Relaxed crystal structures

CoPd5P (P4/mmm), relaxed in r2SCAN:
{"group": "P4/mmm", "cell": {"a": 3.883, "c": 6.787}, "sites": [["Pd", "1a", 0, 0, 0], ["Pd", "4i", 0, 0.5, 0.2904], ["Co", "1c", 0.5, 0.5, 0], ["P", "1b", 0, 0, 0.5]]}

ZrCoZnGa4 (P4/mmm), no spin, relaxed in r2SCAN:
{"group": "P4/mmm", "cell": {"a": 4.101, "c": 6.511}, "sites": [["Zr", "1a", 0, 0, 0], ["Ga", "4i", 0, 0.5, 0.3025], ["Zn", "1c", 0.5, 0.5, 0], ["Co", "1b", 0, 0, 0.5]]}

ZrCoZnAl4 (P4/mmm), relaxed in r2SCAN:
{"group": "P4/mmm", "cell": {"a": 4.088, "c": 6.594}, "sites": [["Zr", "1a", 0, 0, 0], ["Al", "4i", 0, 0.5, 0.3042], ["Zn", "1c", 0.5, 0.5, 0], ["Co", "1b", 0, 0, 0.5]]}

TiCoZnAl4 (P4/mmm), relaxed in r2SCAN:
{"group": "P4/mmm", "cell": {"a": 4.029, "c": 6.373}, "sites": [["Ti", "1a", 0, 0, 0], ["Al", "4i", 0, 0.5, 0.2955], ["Zn", "1c", 0.5, 0.5, 0], ["Co", "1b", 0, 0, 0.5]]}

NbCoCuAl4 (P4/mmm), relaxed in r2SCAN:
{"group": "P4/mmm", "cell": {"a": 4.021, "c": 6.325}, "sites": [["Nb", "1a", 0, 0, 0], ["Al", "4i", 0, 0.5, 0.2923], ["Cu", "1c", 0.5, 0.5, 0], ["Co", "1b", 0, 0, 0.5]]}

TaCoCuAl4 (P4/mmm), relaxed in r2SCAN:
{"group": "P4/mmm", "cell": {"a": 4.015, "c": 6.319}, "sites": [["Ta", "1a", 0, 0, 0], ["Al", "4i", 0, 0.5, 0.2926], ["Cu", "1c", 0.5, 0.5, 0], ["Co", "1b", 0, 0, 0.5]]}

NbCoZnAl4 (P4/mmm), no spin, relaxed in r2SCAN:
{"group": "P4/mmm", "cell": {"a": 4.03, "c": 6.444}, "sites": [["Nb", "1a", 0, 0, 0], ["Al", "4i", 0, 0.5, 0.299], ["Zn", "1c", 0.5, 0.5, 0], ["Co", "1b", 0, 0, 0.5]]}

HfCoCuAl4 (P4/mmm), no spin, relaxed in r2SCAN:
{"group": "P4/mmm", "cell": {"a": 4.067, "c": 6.427}, "sites": [["Hf", "1a", 0, 0, 0], ["Al", "4i", 0, 0.5, 0.2976], ["Cu", "1c", 0.5, 0.5, 0], ["Co", "1b", 0, 0, 0.5]]}

LiNbCoAl4 (P4/mmm), no spin, relaxed in r2SCAN:
{"group": "P4/mmm", "cell": {"a": 4.062, "c": 6.384}, "sites": [["Nb", "1a", 0, 0, 0], ["Al", "4i", 0, 0.5, 0.2947], ["Li", "1c", 0.5, 0.5, 0], ["Co", "1b", 0, 0, 0.5]]}

VCoCuAl4 (P4/mmm), relaxed in r2SCAN:
{"group": "P4/mmm", "cell": {"a": 4.081, "c": 5.899}, "sites": [["V", "1a", 0, 0, 0], ["Al", "4i", 0, 0.5, 0.2777], ["Cu", "1c", 0.5, 0.5, 0], ["Co", "1b", 0, 0, 0.5]]}

HfCoZnAl4 (P4/mmm), relaxed in r2SCAN:
{"group": "P4/mmm", "cell": {"a": 4.075, "c": 6.549}, "sites": [["Hf", "1a", 0, 0, 0], ["Al", "4i", 0, 0.5, 0.3029], ["Zn", "1c", 0.5, 0.5, 0], ["Co", "1b", 0, 0, 0.5]]}
